Relaxed crystal structures

Ti2W (C2/m), relaxed in r2SCAN:
{"group": "C2/m", "cell": {"a": 10.134, "b": 3.171, "c": 6.596, "beta": 109.98}, "sites": [["W", "4i", 0.1728, 0, 0.0767], ["Ti", "4i", 0.172, 0, 0.597], ["Ti", "4i", 0.5043, 0, 0.2296]]}

Ti3W2Re3 (Immm), relaxed in r2SCAN:
{"group": "Immm", "cell": {"a": 3.12, "b": 4.4, "c": 17.789}, "sites": [["Ti", "2a", 0, 0, 0], ["Ti", "4j", 0.5, 0, 0.3792], ["W", "4i", 0, 0, 0.2461], ["Re", "2c", 0.5, 0.5, 0], ["Re", "4j", 0.5, 0, 0.1265]]}

TiW2 (P-3m1), relaxed in r2SCAN:
{"group": "P-3m1", "cell": {"a": 4.487, "c": 2.74}, "sites": [["W", "2d", "1/3", "2/3", 0.3521], ["Ti", "1a", 0, 0, 0]]}
